Relaxed structures: Cmce KO(010) on Fm-3m GeTe(100)

2 cells of KO(010) on 5 of GeTe(100), with [10-1] along [01-3]; the film is strained by +3.5% and −0.3% in the plane and −1.8% along its normal. The learned potential PET-MAD placed the film on the substrate, for up to three pairs of terminations. DFT then relaxed up to 6 Å on each side of the interface, with the rest of the substrate held and the rest of the film rigid, and the same atoms of each slab alone.

The interface (40 Ge, 48 K, 48 O and 40 Te atoms), relaxed in r2SCAN+rVV10:
176
Lattice="4.2036 8.4071 0 -8.4071 4.2036 0 0 0 56" pbc="T T F"
Te -4.203 4.084 6.787
Te 0.001 4.084 6.787
Te -4.203 8.287 6.787
Te 0.001 8.288 6.787
Te -4.203 12.491 6.787
Ge -2.101 2.268 6.958
Ge -6.304 6.472 6.958
Ge -2.101 6.472 6.958
Ge 2.103 6.472 6.958
Ge -2.101 10.676 6.958
Ge -0.004 0.092 9.621
Ge -4.208 4.295 9.621
Ge -0.004 4.295 9.621
Ge -4.208 8.499 9.621
Ge -0.004 8.499 9.621
Te -2.101 2.001 9.74
Te -6.305 6.205 9.74
Te -2.101 6.205 9.74
Te 2.102 6.205 9.74
Te -2.101 10.408 9.74
Te 0 0 12.763
Ge -2.102 2.102 12.763
Te -4.204 4.204 12.763
Te 0 4.204 12.763
Ge -6.305 6.305 12.763
Ge -2.102 6.305 12.763
Ge 2.102 6.305 12.763
Te -4.204 8.407 12.763
Te 0 8.407 12.763
Ge -2.102 10.509 12.763
Ge 0 0 15.735
Te -2.102 2.102 15.735
Ge -4.204 4.204 15.735
Ge 0 4.204 15.735
Te -6.305 6.305 15.735
Te -2.102 6.305 15.735
Te 2.102 6.305 15.735
Ge -4.204 8.407 15.735
Ge 0 8.407 15.735
Te -2.102 10.509 15.735
Te 0 0 18.708
Ge -2.102 2.102 18.708
Te -4.204 4.204 18.708
Te 0 4.204 18.708
Ge -6.305 6.305 18.708
Ge -2.102 6.305 18.708
Ge 2.102 6.305 18.708
Te -4.204 8.407 18.708
Te 0 8.407 18.708
Ge -2.102 10.509 18.708
Ge 0 0 21.68
Te -2.102 2.102 21.68
Ge -4.204 4.204 21.68
Ge 0 4.204 21.68
Te -6.305 6.305 21.68
Te -2.102 6.305 21.68
Te 2.102 6.305 21.68
Ge -4.204 8.407 21.68
Ge 0 8.407 21.68
Te -2.102 10.509 21.68
Te -0.022 4.143 24.734
Te -4.226 4.154 24.738
Ge 2.094 6.38 24.747
Te -4.212 8.339 24.715
Te -0.009 8.349 24.729
Te -4.226 12.551 24.743
Ge -2.111 2.21 24.816
Ge -6.323 6.405 24.805
Ge -2.072 6.39 24.784
Ge -2.109 10.599 24.862
Ge -0.043 0.185 27.531
Ge -4.21 4.44 27.503
Ge -4.163 8.501 27.506
Ge 0.021 8.559 27.545
Ge 0.031 4.295 27.61
Te 2.081 6.201 27.606
Te -2.133 2.019 27.703
Te -6.355 6.274 27.712
Te -2.135 6.267 27.693
Te -2.112 10.404 27.677
K -5.916 4.042 30.561
K -2.468 4.175 30.553
K 0.277 6.379 30.578
K -4.588 10.662 30.58
O 0.1 3.709 30.781
O -4.279 6.049 30.83
O 1.993 8.338 30.88
O -2.106 9.889 30.899
O -0.365 4.311 32.056
O -4.253 5.338 32.129
O 2.04 7.563 32.15
O -2.491 10.532 32.185
K -6.342 7.083 32.319
K -1.028 1.68 32.384
K -3.169 7.915 32.361
K -0.076 9.21 32.42
K -5.36 3.784 33.825
K -2.198 4.88 33.814
K 0.959 5.904 33.798
K -4.332 11.199 33.839
O -3.076 2.372 34.185
O -7.576 5.287 34.182
O -1.272 7.381 34.179
O -5.205 8.668 34.181
O -3.385 3.17 35.425
O -7.274 4.484 35.423
O -0.969 6.586 35.423
O -5.487 9.475 35.425
K -1.125 1.724 35.875
K -6.379 6.979 35.866
K -3.226 8.029 35.875
K -0.074 9.081 35.866
K -5.331 3.826 37.124
K -2.176 4.874 37.116
K 0.974 5.928 37.124
K -4.277 11.179 37.116
O 0.086 3.434 37.565
O -4.438 6.321 37.566
O 1.867 8.423 37.566
O -2.016 9.74 37.565
O -0.233 4.22 38.82
O -4.121 5.535 38.819
O 2.184 7.637 38.819
O -2.335 10.526 38.82
K -1.125 1.725 39.261
K -6.379 6.978 39.27
K -3.227 8.03 39.261
K -0.074 9.08 39.27
K -5.328 3.823 40.511
K -2.179 4.877 40.519
K 0.977 5.925 40.511
K -4.28 11.182 40.519
O -3.067 2.384 40.961
O -7.591 5.27 40.961
O -1.285 7.372 40.961
O -5.168 8.689 40.961
O -3.385 3.17 42.215
O -7.274 4.484 42.214
O -0.969 6.586 42.214
O -5.487 9.475 42.215
K -1.125 1.724 42.666
K -6.379 6.979 42.657
K -3.226 8.029 42.666
K -0.074 9.081 42.657
K -5.331 3.826 43.914
K -2.176 4.874 43.906
K 0.974 5.928 43.914
K -4.277 11.179 43.906
O 0.086 3.434 44.356
O -4.438 6.321 44.356
O 1.867 8.423 44.356
O -2.016 9.74 44.356
O -0.219 4.231 45.605
O -4.151 5.522 45.606
O 2.154 7.624 45.606
O -2.321 10.536 45.605
K -1.185 1.748 45.932
K -6.411 6.93 45.949
K -3.287 8.054 45.932
K -0.105 9.032 45.949
K -5.325 3.973 47.388
K -2.089 4.77 47.382
K 0.981 6.075 47.388
K -4.191 11.076 47.382
O -3.241 2.221 47.617
O -7.783 5.321 47.616
O -1.477 7.422 47.616
O -5.343 8.526 47.617
O -3.213 2.954 48.941
O -7.32 4.759 48.941
O -1.015 6.861 48.941
O -5.315 9.259 48.941
K -1.489 0.983 49.137
K 1.285 3.167 49.133
K -3.59 7.288 49.137
K -0.817 9.472 49.133

The strained slab of Cmce KO(010) alone (48 K and 48 O atoms), relaxed in r2SCAN+rVV10:
96
Lattice="4.2036 8.4071 0 -8.4071 4.2036 0 0 0 32" pbc="T T F"
K -6.04 4.177 6.727
K -2.539 4.174 6.731
K 0.254 6.285 6.736
K -4.645 10.489 6.727
O 0.013 3.687 6.943
O -4.293 6.104 6.94
O 2.003 8.211 6.941
O -2.094 9.99 6.941
O -0.444 4.275 8.254
O -4.301 5.358 8.25
O 2.002 7.465 8.251
O -2.548 10.583 8.25
K -1.076 1.63 8.501
K -6.399 7.091 8.496
K -3.18 7.937 8.499
K -0.097 9.196 8.498
K -5.377 3.778 9.931
K -2.246 4.893 9.948
K 0.929 5.879 9.932
K -4.348 11.199 9.947
O -3.108 2.363 10.294
O -7.592 5.284 10.293
O -1.287 7.386 10.293
O -5.21 8.668 10.294
O -3.399 3.168 11.536
O -7.288 4.483 11.535
O -0.982 6.585 11.535
O -5.501 9.473 11.536
K -1.138 1.722 11.987
K -6.393 6.978 11.978
K -3.24 8.027 11.987
K -0.088 9.079 11.978
K -5.345 3.824 13.236
K -2.19 4.872 13.227
K 0.96 5.926 13.236
K -4.291 11.178 13.227
O 0.072 3.433 13.677
O -4.452 6.319 13.678
O 1.853 8.421 13.678
O -2.03 9.738 13.677
O -0.247 4.219 14.931
O -4.135 5.534 14.93
O 2.17 7.635 14.93
O -2.349 10.524 14.931
K -1.139 1.723 15.373
K -6.393 6.976 15.382
K -3.24 8.028 15.373
K -0.088 9.078 15.382
K -5.342 3.821 16.623
K -2.192 4.875 16.631
K 0.963 5.923 16.623
K -4.294 11.181 16.631
O -3.08 2.382 17.072
O -7.604 5.268 17.073
O -1.299 7.37 17.073
O -5.182 8.687 17.072
O -3.399 3.168 18.326
O -7.288 4.483 18.325
O -0.982 6.585 18.325
O -5.501 9.473 18.326
K -1.138 1.722 18.777
K -6.393 6.978 18.768
K -3.24 8.027 18.777
K -0.088 9.079 18.768
K -5.345 3.824 20.026
K -2.19 4.872 20.018
K 0.96 5.926 20.026
K -4.291 11.178 20.018
O 0.072 3.433 20.467
O -4.452 6.319 20.468
O 1.853 8.421 20.468
O -2.03 9.738 20.467
O -0.233 4.229 21.716
O -4.165 5.52 21.717
O 2.14 7.622 21.717
O -2.335 10.535 21.716
K -1.199 1.747 22.044
K -3.301 8.052 22.044
K -6.425 6.928 22.06
K -0.119 9.03 22.06
K -5.338 3.971 23.5
K -2.103 4.769 23.493
K 0.967 6.073 23.5
K -4.205 11.074 23.493
O -3.255 2.219 23.729
O -7.797 5.319 23.728
O -1.491 7.421 23.728
O -5.356 8.525 23.729
O -3.227 2.952 25.053
O -7.334 4.758 25.052
O -1.029 6.859 25.052
O -5.329 9.257 25.053
K -1.502 0.981 25.248
K 1.271 3.165 25.245
K -3.604 7.286 25.248
K -0.831 9.47 25.245
